Relaxed structures: amorphous As22Te49S29

A learned potential made each cell by melting and quenching, and DFT then relaxed it at 0 K.

A cell of the glass, with its volume free (22 As, 29 S and 49 Te atoms), relaxed in r2SCAN+rVV10:
100
Lattice="14.6408 0 0 0 14.6408 0 0 0 14.6408" pbc="T T T"
Te 10.001 13.333 0.075
S 11.183 2.855 0.282
Te 0.303 7.536 0.328
Te 6.185 5.092 0.446
As 2.538 8.974 0.533
As 12.832 1.369 0.833
S 7.354 10.764 0.761
As 1.912 4.458 0.875
S 12.531 10.496 0.897
Te 1.487 14.498 0.884
Te 3.131 2.084 1.325
As 10.5 9.654 1.417
As 7.85 1.587 1.456
S 6.272 0.038 1.593
S 3.539 5.582 1.702
As 7.331 7.142 1.728
S 0.868 11.19 2.039
S 4.521 11.547 2.024
S 5.42 8.242 2.166
Te 9.977 0.239 2.4
S 14.45 7.818 2.655
As 6.3 10.338 2.723
S 10.874 7.945 2.902
As 13.42 10.954 2.946
S 12.904 13.172 2.936
S 9.868 10.988 3.248
S 13.414 4.656 3.553
Te 0.055 2.415 3.665
Te 6.982 2.21 3.935
Te 9.862 4.926 3.868
As 0.544 5.992 3.851
As 2.044 11.686 3.942
S 1.358 0.097 4.002
As 6.884 14.179 4.142
Te 7.456 6.263 4.222
As 9.822 9.133 4.539
Te 3.037 9.284 4.616
S 4.733 13.802 4.634
As 14.101 13.795 4.771
Te 9.324 2.686 5.447
S 0.299 11.769 5.423
As 12.413 6.951 5.672
S 0.02 6.965 5.869
S 0.163 2.873 6.107
Te 12.01 9.527 6.123
Te 10.31 13.164 6.146
Te 3.975 5.379 6.646
S 3.272 1.733 6.676
Te 7.885 14.299 6.835
As 4.596 14.5 6.836
As 1.146 0.981 6.857
Te 2.288 9.495 7.217
Te 5.694 3.435 7.504
Te 8.244 9.994 7.49
Te 12.095 0.008 7.646
Te 7.961 5.031 7.812
S 3.015 13.217 7.752
Te 11.78 3.513 7.943
Te 6.021 8.433 7.863
Te 11.57 6.354 8.115
Te 4.277 11.076 8.234
S 0.435 1.068 9.072
Te 0.469 5.166 9.13
Te 2.972 6.136 9.12
Te 11.442 10.042 9.292
Te 7.926 11.981 9.443
Te 9.504 3.045 9.606
Te 13.742 8.589 9.67
Te 6.212 0.044 9.905
Te 6.868 6.696 9.905
Te 11.833 13.745 10.234
S 3.277 2.691 10.401
Te 0.916 2.769 10.737
Te 0.176 10.997 10.754
Te 6.773 2.494 11.226
Te 4.001 13.606 11.174
S 10.291 7.075 11.289
Te 11.143 1.479 11.589
As 2.51 10.075 11.625
S 1.847 7.923 11.837
Te 8.447 10.761 11.911
Te 11.244 10.706 12.088
As 4.015 4.008 12.157
Te 5.858 8.715 12.242
S 12.805 4.943 12.303
As 12.243 7.202 12.472
Te 1.039 14.348 12.78
Te 8.813 0.464 12.89
S 1.99 4.485 13.07
As 9.114 7.278 13.224
Te 8.374 4.753 13.298
Te 3.751 7.314 13.349
Te 5.291 13.383 13.627
Te 5.034 2.094 13.702
Te 12.954 13.844 13.723
S 2.188 10.733 13.82
S 14.278 2.69 14.318
As 12.818 4.426 14.516
S 11.054 7.097 14.476
As 5.227 10.865 14.499

A cell of the glass, with its volume free (22 As, 29 S and 49 Te atoms), relaxed in r2SCAN+rVV10:
100
Lattice="14.6068 0 0 0 14.6068 0 0 0 14.6068" pbc="T T T"
As 12.711 14.414 0.147
Te 6.907 1.875 0.439
As 5.862 5.899 0.478
S 0.446 12.245 0.465
S 3.771 13.878 0.735
S 7.869 4.976 1.039
S 6.881 11.737 0.97
S 10.952 12.192 1.238
Te 12.216 4.145 1.396
As 6.627 9.515 1.358
Te 1.516 0.237 1.657
S 13.737 9.081 1.938
As 1.296 9.084 2.113
S 4.774 5.201 2.333
Te 8.197 0.396 2.451
S 4.741 9.304 2.71
Te 11.468 1.889 2.846
Te 0.909 5.292 2.811
S 11.181 5.728 2.902
S 1.685 11.091 3.224
Te 2.871 2.105 3.257
As 3.947 11.358 3.272
Te 14.01 0.936 3.646
Te 11.296 9.153 3.633
Te 12.887 13.016 3.959
As 5.657 6.343 4.124
Te 7.842 11.278 4.108
Te 1.944 7.44 4.153
Te 8.106 5.193 4.301
As 12.642 6.739 4.35
Te 6.589 1.491 4.477
Te 4.184 0.242 4.857
Te 14.052 4.26 5.037
Te 8.808 8.894 5.03
Te 9.539 13.244 5.178
S 4.465 4.995 5.482
S 12.425 10.037 5.522
S 4.067 11.199 5.596
S 11.253 6.626 6.154
As 1.908 10.917 6.197
S 1.273 13.184 6.323
Te 7.945 3.687 6.519
As 13.635 13.018 6.497
Te 10.795 2.033 6.592
As 0.982 5.168 6.987
Te 7.602 13.876 7.079
Te 13.362 0.977 7.234
S 6.594 7.181 7.172
S 2.466 3.387 7.264
As 12.108 8.422 7.296
As 4.735 5.98 7.549
S 3.175 7.683 7.537
S 14.261 7.929 7.528
As 4.281 9.468 8.422
S 2.484 10.83 8.428
Te 8.755 11.719 8.613
Te 13.996 4.158 8.825
Te 7.937 5.64 8.806
Te 4.049 14.435 8.78
Te 9.314 1.586 8.927
Te 13.08 11.183 8.995
Te 8.908 8.363 9.292
Te 11.126 13.034 9.409
As 2.323 3.145 9.506
Te 0.741 0.431 9.887
Te 4.962 2.387 9.853
Te 13.498 6.746 9.888
Te 10.051 4.007 10.297
S 2.726 5.195 10.571
S 4.227 9.093 10.694
Te 12.948 1.405 10.972
S 10.414 8.232 11.105
Te 3.729 13.032 11.142
As 2.136 8.348 11.162
Te 7.078 11.559 11.176
As 4.766 4.81 11.305
Te 13.328 9.628 11.397
Te 7.895 14.245 11.519
S 1.031 10.308 11.715
Te 12.415 5.252 12.204
Te 1.91 0.203 12.378
Te 8.498 2.981 12.481
S 7.819 6.512 12.492
S 10.412 11.485 12.731
As 8.826 8.584 12.826
Te 5.711 0.02 13.278
As 13.698 12.663 13.314
Te 13.897 1.888 13.55
Te 2.949 7.84 13.633
As 5.699 11.549 13.631
S 10.785 0.293 13.687
Te 4.384 4.03 13.778
S 5.846 9.238 13.84
As 9.28 5.488 13.883
Te 1.084 5.889 14.113
Te 13.166 7.11 14.19
As 12.071 10.956 14.216
As 9.574 13.036 14.194
Te 2.921 11.815 14.32
S 9.974 7.864 14.583

A cell of the glass, with its volume free (22 As, 29 S and 49 Te atoms), relaxed in r2SCAN+rVV10:
100
Lattice="14.721 0 0 0 14.721 0 0 0 14.721" pbc="T T T"
Te 11.286 10.086 0.061
S 2.771 2.155 0.26
Te 6.455 9.036 0.906
As 1.113 3.583 0.957
As 14.146 8.07 1.102
S 0.277 13.971 1.284
S 3.921 5.802 1.584
As 10.099 13.221 1.631
As 2.88 7.757 2.077
Te 9.866 8.834 2.127
S 14.231 10.11 2.137
As 13.081 0.086 2.158
S 3.723 13.413 2.287
Te 7.424 5.5 2.384
S 9.452 0.494 2.547
S 0.835 6.902 2.541
Te 6.671 11.319 2.576
Te 9.893 4.422 2.777
S 12.001 12.874 2.787
As 4.03 11.244 2.853
Te 6.06 2.342 3.148
Te 11.408 6.799 3.131
As 1.557 13.33 3.091
S 12.995 9.749 3.73
S 1.638 0.631 4.007
Te 3.737 3.641 4.105
S 3.941 7.863 4.107
Te 6.172 14.639 4.474
Te 13.83 0.856 4.665
As 9.917 14.677 4.737
S 3.817 11.321 5.109
As 2.606 9.367 5.188
Te 7.547 9.351 5.156
S 11.305 1.581 5.296
S 13.697 4.975 5.29
Te 9.172 11.649 5.301
Te 1.234 5.774 5.527
S 8.047 0.794 5.737
As 9.219 5.857 5.731
As 14.168 9.53 5.746
Te 0.121 12.12 5.924
As 12.147 12.178 6.296
S 7.564 4.476 6.39
Te 3.79 2.719 6.643
As 12.553 6.41 6.626
Te 2.558 0.193 6.734
S 12.176 9.935 6.764
S 10.908 4.879 6.911
S 3.213 8.706 7.236
Te 8.879 8.12 7.307
Te 5.956 12.243 7.86
Te 1.515 4.584 7.998
Te 8.813 12.324 8.07
Te 13.55 1.78 8.302
Te 5.904 0.256 8.475
As 11.17 0.652 8.578
As 7.823 4.681 8.642
Te 1.15 9.237 8.566
Te 6.459 7.646 8.661
Te 1.473 12.025 8.694
S 8.974 2.675 8.879
Te 14.077 6.287 8.887
Te 11.914 12.781 8.871
S 3.579 0.385 9.033
S 5.752 3.806 9.163
S 11.276 4.574 10.402
Te 11.108 8.837 10.481
S 10.826 0.877 10.833
Te 4.193 6.877 10.769
Te 5.921 11.7 10.785
Te 14.3 1.885 10.941
Te 13.61 9.952 10.899
As 9.756 2.906 10.995
Te 8.15 6.774 11.05
Te 8.188 13.239 11.206
As 5.513 4.571 11.264
Te 2.33 11.125 11.36
Te 14.659 13.974 11.73
Te 6.529 0.726 11.766
S 3.846 3.115 11.813
As 12.906 4.754 11.968
As 14.63 7.779 12.216
Te 6.075 8.067 12.482
Te 9.75 10.168 12.489
Te 12.236 12.725 12.64
S 12.732 6.883 12.935
Te 2.69 13.318 13.01
Te 9.39 6.166 13.712
Te 5.382 12.408 13.672
As 4.335 3.44 14.043
S 1.187 5.089 14.02
Te 11.775 3.782 14.134
As 3.323 5.771 14.1
S 0.691 8.854 14.118
Te 10.886 14.589 14.187
Te 13.99 2.136 14.443
Te 4.162 10.029 14.396
Te 6.847 0.99 14.507
As 7.304 4.855 14.5
S 8.39 2.858 14.556

A cell of the glass, with its volume free (22 As, 29 S and 49 Te atoms), relaxed in r2SCAN+rVV10:
100
Lattice="14.5041 0 0 0 14.5041 0 0 0 14.5041" pbc="T T T"
Te 4.959 9.582 0.136
Te 13.85 0.195 0.338
Te 9.95 10.453 0.32
Te 11.178 2.655 0.536
S 0.446 6.641 0.478
S 5.188 0.755 0.649
S 6.185 5.859 0.834
As 3.466 13.751 0.883
Te 11.15 6.653 1.246
Te 2.464 3.214 1.272
Te 1.234 10.717 1.339
Te 7.465 11.521 1.26
Te 8.715 3.368 1.619
S 0.059 3.194 1.865
Te 11.75 14.497 2.124
Te 4.795 7.858 2.258
S 4.419 12.387 2.372
As 0.924 7.119 2.664
Te 9.715 8.439 2.748
As 14.128 9.238 2.763
S 3.684 4.18 3.01
Te 8.28 0.993 3.136
Te 12.261 12.049 3.375
As 2.651 11.375 3.49
S 13.605 6.139 3.592
As 6.022 2.454 3.679
Te 7.355 10.544 3.811
S 0.826 14.248 3.793
As 0.131 4.12 3.948
S 3.587 9.44 4.048
Te 9.904 4.688 4.089
S 4.826 0.608 4.177
Te 7.989 6.562 4.169
S 12.723 2.954 4.423
As 14.094 12.806 5.134
Te 3.302 6.182 5.235
Te 0.539 9.414 5.233
As 10.911 0.046 5.345
Te 1.422 1.452 5.337
Te 7.332 13.001 5.29
Te 6.503 3.555 6.074
Te 12.412 9.906 6.09
As 3.873 0.866 6.225
S 12.906 14.326 6.361
S 3.736 13.108 6.464
As 12.479 3.465 6.617
Te 11.21 5.825 6.651
Te 9.642 12.735 6.769
Te 9.226 8.536 6.938
As 3.305 4.172 6.96
S 1.009 4.518 7.117
Te 10.269 2.041 7.162
Te 7.137 1.215 7.282
Te 2.895 7.8 7.493
Te 5.577 9.637 7.814
Te 7.107 7.208 8.145
As 0.317 2.794 8.444
As 2.952 12.649 8.536
S 0.919 13.671 8.5
Te 9.425 4.711 8.593
Te 12.766 8.771 8.743
As 14.224 11.67 8.834
Te 4.166 5.805 9
As 10.266 9.821 9.043
Te 7.131 11.491 9.348
As 11.999 0.177 9.385
S 2.377 2.684 9.453
S 13.666 4.385 9.67
S 12.344 12.437 9.823
S 4.027 14.175 9.871
Te 7.742 2.403 10.238
S 9.899 0.118 10.283
Te 4.114 9.022 10.526
S 5.574 3.561 10.627
As 2.171 0.749 10.674
S 0.746 10.832 10.734
Te 0.921 7.346 10.754
S 13.324 1.143 11.036
As 12.302 3.192 11.042
Te 9.631 8.373 11.122
Te 12.374 7.777 11.615
Te 6.388 10.257 11.731
Te 1.409 4.923 12.049
S 6.946 6.245 12.131
S 8.931 2.84 12.396
Te 1.045 12.499 12.406
As 10.195 0.967 12.497
Te 9.271 11.953 12.519
S 3.093 1.577 12.626
As 5.03 0.356 12.906
Te 5.532 4.448 12.993
Te 2.728 8.599 13.007
Te 12.837 12.683 13.142
Te 13.337 4.157 13.291
S 4.22 12.792 13.393
S 8.595 14.114 13.396
Te 12.832 9.726 13.631
S 9.571 5.962 14.011
As 7.566 7.165 14.129
As 2.48 5.935 14.29

A cell of the glass, with its volume free (22 As, 29 S and 49 Te atoms), relaxed in r2SCAN+rVV10:
100
Lattice="14.5759 0 0 0 14.5759 0 0 0 14.5759" pbc="T T T"
S 1.428 10.193 0.105
S 3.872 0.314 0.212
S 9.409 12.287 0.243
Te 13.728 6.671 0.371
As 2.869 8.47 0.533
As 6.397 8.729 0.491
As 2.512 12.155 0.494
As 7.016 5.614 0.585
Te 2.959 4.808 0.731
Te 10.113 1.591 1.003
Te 6.371 2.258 1.185
S 8.898 5.175 1.737
S 6.015 7.123 2.029
Te 12.687 13.697 2.128
Te 13.019 3.181 2.276
As 6.924 13.759 2.281
As 8.518 3.077 2.546
S 4.516 10.047 2.512
S 7.505 11.528 2.578
Te 1.021 2.391 2.823
Te 4.462 3.325 2.846
Te 13.933 11.458 3.098
Te 1.842 12.665 3.068
S 11.149 7.5 3.218
S 4.942 13.44 3.321
S 10.833 10.771 3.485
Te 2.349 6.868 3.714
As 2.576 9.736 3.659
Te 14.09 7.434 3.756
As 5.743 11.323 3.975
S 7.937 0.217 4.098
Te 11.287 14.414 4.412
Te 11.524 4.878 4.681
As 10.542 8.895 4.787
As 9.747 12.215 4.836
Te 7.773 8.617 4.985
As 0.58 1.264 5.194
Te 6.684 4.091 5.159
S 2.725 0.662 5.471
As 6.401 0.509 5.765
Te 3.466 10.184 6.107
Te 13.83 8.564 6.292
Te 3.505 6.828 6.377
Te 12.198 2.859 6.524
Te 0.323 3.436 6.642
Te 4.296 4.181 6.603
Te 1.148 11.71 6.62
S 6.231 12.979 6.656
Te 10.283 6.307 6.847
Te 12.965 13.582 6.768
S 8.211 1.037 7.122
Te 8.749 3.79 7.093
Te 10.761 11.859 7.282
As 2.596 13.89 7.341
Te 7.712 9.977 7.385
S 14.317 6.708 7.728
S 5.022 1.145 8.541
S 1.217 0.297 8.678
As 6.58 6.063 8.715
As 5.265 13.439 8.709
S 4.726 7.464 8.795
Te 12.386 5.8 9.029
As 7.19 1.31 9.223
Te 9.218 8.581 9.332
S 3.42 10.755 9.437
Te 13.983 12.707 9.391
S 2.229 4.918 9.519
Te 1.982 8.768 9.625
Te 12.761 10.141 9.613
S 7.191 13.781 10.004
S 5.562 4.657 10.162
S 7.692 7.043 10.431
As 3.799 6.151 10.547
S 5.147 10.57 10.511
Te 11.868 14.306 10.503
Te 10.521 3.58 10.75
Te 0.125 5.087 10.967
Te 13.832 1.669 11.065
Te 0.174 9.724 11.513
S 3.448 13.462 11.472
Te 11.458 7.565 11.558
S 9.86 11.961 11.676
Te 2.586 2.034 11.755
Te 8.207 3.443 12.234
As 4.189 11.494 12.423
As 4.929 0.017 12.728
Te 12.112 4.911 12.837
Te 4.218 3.934 13.058
Te 8.568 0.952 13.34
As 8.718 10.843 13.275
As 11.07 12.997 13.285
S 5.943 12.558 13.382
Te 1.413 6.88 13.454
S 4.579 8.512 13.616
Te 13.302 2.233 13.737
S 7.796 7.346 13.883
Te 12.706 10.916 13.869
Te 0.572 13.552 13.891
Te 10.698 9.007 13.993
As 1.862 1.281 14.247

A cell of the glass, with its volume free (22 As, 29 S and 49 Te atoms), relaxed in r2SCAN+rVV10:
100
Lattice="14.7177 0 0 0 14.7177 0 0 0 14.7177" pbc="T T T"
Te 4.912 0.804 0.16
Te 10.253 12.973 0.193
As 13.682 9.099 0.387
S 11.573 8.167 0.544
S 7.205 3.881 0.659
Te 1.125 3.75 0.946
S 1.403 11.549 0.97
Te 13.262 2.71 1.055
Te 6.98 7.715 1.081
As 1.4 13.848 1.133
Te 7.239 0.314 1.606
Te 7.799 10.344 1.773
Te 12.251 11.979 1.845
Te 12.073 4.935 2.091
Te 2.579 2.087 2.633
As 3.889 10.825 2.628
Te 4.043 4.882 2.69
As 1.493 8.434 2.706
S 14.036 9.119 2.658
Te 10.463 0.478 2.761
As 6.618 4.242 2.827
Te 5.033 7.526 3.118
S 0.286 13.899 3.132
S 3.746 13.043 3.181
Te 6.491 1.766 3.829
Te 6.238 10.753 4.052
Te 9.005 6.888 4.185
S 2.423 9.945 4.181
Te 11.21 11.59 4.344
Te 0.941 6.488 4.401
Te 9.514 2.483 4.545
As 1.951 13.202 4.556
As 1.337 2.052 5.026
Te 12.366 2.606 5.141
Te 11.501 14.236 5.336
S 2.897 0.431 5.393
Te 11.86 6.143 5.674
Te 8.906 9.11 5.766
Te 0.09 10.406 6.133
Te 6.13 4.375 6.195
Te 5.163 6.991 6.206
S 2.509 3.569 6.262
Te 8.92 5.101 6.335
Te 1.052 7.925 6.79
Te 13.744 13.817 7.171
Te 11.11 8.38 7.416
Te 4.109 9.911 7.42
As 6.041 13.448 7.447
S 7.503 0.453 7.512
S 13.269 5.334 7.581
Te 12.541 11.316 7.563
As 12.743 3.123 7.735
S 7.519 11.725 7.877
Te 2.348 13.406 8.255
Te 1.916 2.486 8.351
S 10.588 3.094 8.431
Te 5.358 6.109 9.137
As 6.068 10.484 9.121
S 5.4 2.141 9.271
Te 7.546 8.179 9.298
S 10.597 13.803 9.387
As 7.565 1.497 9.548
As 10.662 5.138 9.556
Te 2.619 9.437 9.671
Te 9.821 10.107 9.674
Te 4.704 13.421 9.739
Te 1.042 4.72 9.786
Te 1.017 11.758 9.995
Te 13.61 8.194 10.173
As 12.13 0.496 10.339
S 8.662 4.888 10.62
As 4.627 3.46 10.961
S 7.345 14.437 10.959
Te 11.059 8.091 11.192
S 11.822 4.512 11.441
As 9.486 13.804 11.387
S 13.331 13.564 11.48
Te 5.262 7.331 11.658
S 14.429 9.719 11.842
S 10.573 1.028 11.929
S 3.029 2.038 11.964
S 14.293 1.994 11.973
As 1.345 3.538 12.181
S 6.388 3.181 12.368
As 9.8 4.113 12.456
Te 6.647 10.669 12.455
As 0.336 14.659 12.509
As 1.371 7.89 12.768
Te 11.037 11.076 13.087
S 3.682 12.694 13.2
Te 3.451 6.003 13.285
Te 8.807 9.351 13.49
As 1.87 11.374 13.45
S 2.863 9.346 13.681
S 9.699 5.904 13.9
As 5.26 3.395 14.345
As 11.903 6.084 14.437
S 0.189 7.215 14.63
Te 5.556 11.929 14.707
S 14.217 14.357 14.665
